Relaxed structures: In0.75Ga0.25As0.5625P0.4375/In0.375Al0.625As0.75P0.25 on InP(001)

Each layer is strained to the substrate's lattice, and an alloy is one quasirandom cell.

A superlattice of the two layers (Al13As34Ga6In29P14), relaxed in r2SCAN:
96
Lattice="8.3226 0 0 0 8.3226 0 0 0 34.5868" pbc="T T T"
In 4.167 0.037 0.742
In 0.01 0.059 0.842
Ga 4.114 4.108 0.766
In 0.058 4.105 0.858
P 6.21 0.028 2.224
As 6.114 4.126 2.174
As 2.226 4.045 2.335
As 2.136 0.11 2.375
In 6.141 2.043 3.747
In 6.161 6.274 3.671
Ga 2.206 2.082 3.825
In 2.155 6.23 3.779
As 0.085 2.077 5.073
As 8.288 6.252 5.162
P 4.097 2.065 5.299
As 4.192 6.257 5.389
Ga 4.19 4.091 6.627
In 8.276 4.134 6.642
In 0.011 0.034 6.686
Ga 4.152 0.071 6.676
P 2.201 0.033 8.037
P 6.122 0.041 8.017
As 2.178 4.141 8.026
P 6.123 4.122 8.005
In 6.157 6.238 9.439
In 6.178 2.088 9.529
In 2.148 6.288 9.496
In 2.139 2.049 9.582
P 8.303 2.046 10.921
As 8.305 6.281 10.94
P 4.179 2.147 11.098
As 4.163 6.172 11.129
In 0.012 4.105 12.386
Ga 4.16 4.094 12.445
In 8.288 0.064 12.507
In 4.199 0.056 12.557
As 6.16 4.15 13.838
As 2.171 4.047 13.88
P 6.255 0.015 14.025
As 2.073 0.119 14.07
Ga 2.138 2.15 15.448
In 6.192 2.103 15.45
In 2.095 6.182 15.39
In 6.227 6.227 15.426
As 0.104 2.204 16.839
P 4.056 2.186 16.862
As 0.021 6.134 16.957
As 4.139 6.153 16.985
In 0.086 0.044 18.324
In 4.076 0.086 18.322
Al 0.029 4.129 18.345
Al 4.126 4.086 18.296
As 6.226 4.115 19.62
As 6.238 0.022 19.749
As 2.092 4.053 19.722
P 2.085 0.097 19.882
Al 2.084 2.061 21.196
In 2.097 6.24 21.21
In 6.224 6.207 21.216
In 6.237 2.097 21.287
As 0.133 2.074 22.681
As 4.026 2.073 22.706
As 0.005 6.247 22.767
As 4.154 6.248 22.814
Al 0.04 4.136 24.018
Al 0.073 0.024 24.071
Al 4.083 0.03 24.113
Al 4.118 4.131 24.06
As 6.259 0.107 25.34
As 6.26 4.049 25.295
As 2.059 4.166 25.414
P 2.058 8.322 25.45
Al 2.03 2.062 26.725
Al 2.03 6.264 26.736
Al 6.301 2.098 26.765
In 6.289 6.222 26.77
P 0.021 2.154 28.041
As 4.151 2.161 28.015
P 0.13 6.173 28.147
As 4.036 6.168 28.131
Al 0.057 4.136 29.4
In 0.075 0.034 29.516
In 4.099 0.039 29.549
Al 4.118 4.13 29.479
As 6.268 4.17 30.703
As 2.064 4.041 30.858
As 6.251 8.3 30.981
P 2.085 0.106 31.078
Al 2.083 2.085 32.373
In 6.247 2.159 32.375
In 6.248 6.146 32.431
In 2.079 6.219 32.364
As 0.106 2.096 33.802
As 4.065 2.189 33.826
As 4.134 6.121 33.963
As 0.029 6.229 33.957
